Relaxed structures: P4/nmm BiOBr(001) on P-43m Cu3NbSe4(100)

4 cells of BiOBr(001) on 2 of Cu3NbSe4(100), with [010] along [011]; the film is strained by +1.3% and +1.3% in the plane and −1.4% along its normal. The learned potential PET-MAD placed the film on the substrate, for up to three pairs of terminations. DFT then relaxed up to 6 Å on each side of the interface, with the rest of the substrate held and the rest of the film rigid, and the same atoms of each slab alone.

The interface (24 Bi, 24 Br, 24 Cu, 8 Nb, 24 O and 32 Se atoms), relaxed in r2SCAN+rVV10:
136
Lattice="5.6223 5.6223 0 -5.6223 5.6223 0 0 0 60.48" pbc="T T F"
Cu 2.804 2.813 7.702
Se 1.373 1.376 8.837
Se -1.383 4.239 8.816
Se 1.382 7.003 8.813
Se -1.377 9.865 8.836
Nb 2.81 8.432 10.147
Cu -0.012 2.856 10.238
Cu -2.77 5.608 10.236
Cu 2.76 5.633 10.238
Cu 0.01 8.381 10.238
Nb 2.809 2.81 10.286
Se 4.21 7.029 11.608
Se 1.406 9.831 11.608
Se 1.393 4.223 11.673
Se -1.401 7.014 11.671
Cu -2.811 2.811 13.03
Cu 2.811 2.811 13.03
Se 1.397 1.397 14.427
Se -1.397 4.226 14.427
Se 4.226 4.226 14.427
Se 1.397 7.019 14.427
Nb -2.811 2.811 15.841
Cu 0 2.811 15.841
Nb 2.811 2.811 15.841
Cu -2.811 5.622 15.841
Cu 2.811 5.622 15.841
Cu 0 8.433 15.841
Se -1.397 1.397 17.256
Se -4.226 4.226 17.256
Se 1.397 4.226 17.256
Se -1.397 7.019 17.256
Cu -2.811 2.811 18.652
Cu 2.811 2.811 18.652
Se 1.397 1.397 20.049
Se -1.397 4.226 20.049
Se 4.226 4.226 20.049
Se 1.397 7.019 20.049
Nb -2.811 2.811 21.464
Cu 0 2.811 21.464
Nb 2.811 2.811 21.464
Cu -2.811 5.622 21.464
Cu 2.811 5.622 21.464
Cu 0 8.433 21.464
Se -1.397 1.397 22.878
Se -4.226 4.226 22.878
Se 1.397 4.226 22.878
Se -1.397 7.019 22.878
Cu -2.811 2.811 24.247
Cu -2.811 8.432 24.301
Se -1.387 4.228 25.622
Se 1.393 7.008 25.622
Se -4.21 7.025 25.702
Se -1.404 9.832 25.702
Nb 2.815 8.428 27.011
Cu 0.012 2.863 27.068
Cu -2.75 5.625 27.069
Cu 2.757 5.609 27.068
Cu -0.004 8.372 27.069
Nb -2.807 8.428 27.161
Se -4.229 4.228 28.439
Se 4.239 7.004 28.436
Se 1.384 4.236 28.503
Se -1.376 6.997 28.503
Cu 2.816 8.426 29.703
Br -1.392 4.208 31.194
Br -4.225 6.998 31.201
Br 1.41 7.011 31.194
Br -1.381 9.842 31.201
Bi 1.444 4.173 32.724
Bi -1.425 7.042 32.724
Bi 4.252 6.987 32.739
Bi 1.388 9.851 32.74
O 0.009 5.608 33.918
O 2.82 8.419 33.946
O 0.023 2.791 33.953
O -2.806 5.62 33.953
O 2.826 5.595 33.953
O -2.802 8.419 33.963
O -0.003 8.423 33.953
O 0.009 11.23 33.975
Bi -1.395 4.203 35.151
Bi -4.205 7.014 35.204
Bi 1.414 7.011 35.151
Bi -1.398 9.822 35.204
Br 1.415 4.202 36.695
Br -1.396 7.013 36.695
Br 4.226 7.013 36.695
Br 1.415 9.824 36.695
Br -1.398 4.206 39.226
Br -4.21 7.017 39.226
Br 1.413 7.017 39.226
Br -1.398 9.828 39.226
Bi 1.411 4.205 40.75
Bi -1.4 7.016 40.75
Bi 4.222 7.016 40.75
Bi 1.411 9.827 40.75
O 0.005 2.8 41.978
O -2.806 5.611 41.978
O 0.006 5.609 41.979
O 2.816 5.611 41.978
O -2.805 8.421 41.979
O 0.005 8.422 41.978
O 2.818 8.421 41.979
O 0.006 11.232 41.979
Bi -1.395 4.208 43.207
Bi -4.206 7.019 43.207
Bi 1.416 7.019 43.207
Bi -1.395 9.83 43.207
Br 1.415 4.202 44.73
Br -1.396 7.013 44.73
Br 4.226 7.013 44.73
Br 1.415 9.824 44.73
Br -1.398 4.206 47.261
Br -4.21 7.017 47.261
Br 1.413 7.017 47.261
Br -1.398 9.828 47.261
Bi 1.407 4.208 48.773
Bi -1.404 7.019 48.773
Bi 4.218 7.019 48.773
Bi 1.407 9.831 48.773
O 0.003 2.801 49.995
O -2.808 5.612 49.995
O 0.004 5.61 50
O 2.814 5.612 49.995
O -2.807 8.421 50
O 0.003 8.423 49.995
O 2.815 8.421 50
O 0.004 11.233 50
Bi -1.401 4.208 51.217
Bi -4.212 7.019 51.217
Bi 1.41 7.019 51.217
Bi -1.401 9.83 51.217
Br 1.413 4.205 52.78
Br -1.398 7.016 52.78
Br 4.224 7.016 52.78
Br 1.413 9.827 52.78

The strained slab of P4/nmm BiOBr(001) alone (24 Bi, 24 Br and 24 O atoms), relaxed in r2SCAN+rVV10:
72
Lattice="5.6223 5.6223 0 -5.6223 5.6223 0 0 0 35.84" pbc="T T F"
Br -1.394 4.195 7.112
Br -4.205 7.007 7.111
Br 1.419 7.007 7.111
Br -1.393 9.819 7.112
Bi 1.418 4.198 8.679
Bi -1.392 7.009 8.679
Bi 4.229 7.008 8.681
Bi 1.418 9.82 8.681
O 0.012 2.792 9.9
O -2.8 5.603 9.899
O 0.011 5.602 9.9
O 2.823 5.603 9.9
O -2.8 8.414 9.899
O 0.012 8.413 9.9
O 2.822 8.413 9.901
O 0.01 11.225 9.902
Bi -1.396 4.198 11.126
Bi -4.206 7.009 11.126
Bi 1.416 7.008 11.126
Bi -1.395 9.819 11.126
Br 1.418 4.197 12.643
Br -1.393 7.008 12.643
Br 4.229 7.008 12.643
Br 1.418 9.819 12.643
Br -1.395 4.2 15.174
Br -4.206 7.011 15.174
Br 1.416 7.011 15.174
Br -1.395 9.823 15.174
Bi 1.414 4.2 16.699
Bi -1.397 7.011 16.699
Bi 4.225 7.011 16.699
Bi 1.414 9.822 16.699
O 0.009 2.794 17.927
O -2.802 5.605 17.927
O 0.01 5.604 17.928
O 2.82 5.605 17.927
O -2.801 8.415 17.928
O 0.009 8.416 17.927
O 2.821 8.415 17.928
O 0.01 11.226 17.928
Bi -1.391 4.202 19.156
Bi -4.203 7.013 19.156
Bi 1.42 7.013 19.156
Bi -1.391 9.825 19.156
Br 1.418 4.197 20.678
Br -1.393 7.008 20.678
Br 4.229 7.008 20.678
Br 1.418 9.819 20.678
Br -1.395 4.2 23.209
Br -4.206 7.011 23.209
Br 1.416 7.011 23.209
Br -1.395 9.823 23.209
Bi 1.411 4.203 24.722
Bi -1.4 7.014 24.722
Bi 4.222 7.014 24.722
Bi 1.411 9.825 24.722
O 0.006 2.796 25.944
O -2.805 5.607 25.944
O 0.008 5.605 25.949
O 2.817 5.607 25.944
O -2.804 8.416 25.949
O 0.006 8.418 25.944
O 2.819 8.416 25.949
O 0.008 11.227 25.949
Bi -1.398 4.202 27.165
Bi -4.209 7.014 27.165
Bi 1.413 7.014 27.165
Bi -1.398 9.825 27.165
Br 1.417 4.199 28.729
Br -1.395 7.01 28.729
Br 4.228 7.01 28.729
Br 1.417 9.821 28.729
